Relaxed crystal structures

Ba2Y3Te6 (C2/m), relaxed in r2SCAN+rVV10:
{"group": "C2/m", "cell": {"a": 7.699, "b": 13.348, "c": 8.347, "beta": 108.01}, "sites": [["Ba", "4g", 0, 0.166, 0], ["Y", "2c", 0, 0, 0.5], ["Y", "4h", 0, 0.3317, 0.5], ["Te", "4i", 0.2659, 0, 0.2823], ["Te", "8j", 0.243, 0.1638, 0.7192]]}

BaLa2Te4 (I-42d), relaxed in r2SCAN+rVV10:
{"group": "I-42d", "cell": {"a": 9.886, "c": 9.826}, "sites": [["Ba", "4a", 0, 0, 0], ["La", "8d", 0.3718, 0.25, 0.125], ["Te", "16e", 0.0783, 0.3308, 0.941]]}

BaSr4Te5 (I4/mmm), relaxed in r2SCAN+rVV10:
{"group": "I4/mmm", "cell": {"a": 4.773, "c": 33.679}, "sites": [["Ba", "2a", 0, 0, 0], ["Sr", "4e", 0, 0, 0.201], ["Sr", "4e", 0, 0, 0.3986], ["Te", "4e", 0, 0, 0.1026], ["Te", "4e", 0, 0, 0.2997], ["Te", "2b", 0, 0, 0.5]]}

BaCa4Te5 (C2/m), relaxed in r2SCAN+rVV10:
{"group": "C2/m", "cell": {"a": 15.207, "b": 4.579, "c": 11.259, "beta": 119.51}, "sites": [["Ba", "2a", 0, 0, 0], ["Ca", "4i", 0.4038, 0, 0.6007], ["Ca", "4i", 0.7982, 0, 0.2072], ["Te", "4i", 0.2057, 0, 0.3143], ["Te", "4i", 0.6097, 0, 0.8909], ["Te", "2c", 0, 0, 0.5]]}

BaYb4Te5 (R-3m), relaxed in r2SCAN+rVV10:
{"group": "R-3m", "cell": {"a": 4.495, "c": 55.686}, "sites": [["Ba", "3a", 0, 0, 0], ["Yb", "6c", 0, 0, 0.1985], ["Yb", "6c", 0, 0, 0.4044], ["Te", "6c", 0, 0, 0.1032], ["Te", "6c", 0, 0, 0.2933], ["Te", "3b", 0, 0, 0.5]]}

BaCa4Te5 (R-3m), relaxed in r2SCAN+rVV10:
{"group": "R-3m", "cell": {"a": 4.577, "c": 112.591}, "sites": [["Ba", "6c", 0, 0, 0.3527], ["Ca", "6c", 0, 0, 0.0546], ["Ca", "6c", 0, 0, 0.1507], ["Ca", "6c", 0, 0, 0.2467], ["Ca", "6c", 0, 0, 0.452], ["Te", "3a", 0, 0, 0], ["Te", "6c", 0, 0, 0.1026], ["Te", "6c", 0, 0, 0.1987], ["Te", "6c", 0, 0, 0.2945], ["Te", "6c", 0, 0, 0.404], ["Te", "3b", 0, 0, 0.5]]}

BaCa4Te5 (P63/mmc), relaxed in r2SCAN+rVV10:
{"group": "P6_3/mmc", "cell": {"a": 4.556, "c": 37.763}, "sites": [["Ba", "2d", "2/3", "1/3", 0.25], ["Ca", "4f", "1/3", "2/3", 0.0479], ["Ca", "4e", 0, 0, 0.1437], ["Te", "2a", 0, 0, 0], ["Te", "4f", "2/3", "1/3", 0.0958], ["Te", "4f", "1/3", "2/3", 0.1912]]}
